Relaxed structures from a DFT study of gaseous NS; name: nitrogen monosulfide

They can include metastable forms and fragments. An ion may have rearranged or come apart. Learned potentials proposed many of the starting structures.

The neutral form of NS (1 N and 1 S atoms, doublet), relaxed in ωB97X-D3(BJ):
2
pbc="F F F"
N 0.663 0.254 -0.213
S -0.663 -0.254 0.213

The cation of NS (1 N and 1 S atoms, charge +1, singlet), relaxed in ωB97X-D3(BJ):
2
pbc="F F F"
N 0.643 0.224 -0.197
S -0.643 -0.224 0.197

The anion of NS (1 N and 1 S atoms, charge -1, triplet), relaxed in ωB97X-D3(BJ):
2
pbc="F F F"
N 0.707 0.237 -0.261
S -0.707 -0.237 0.261
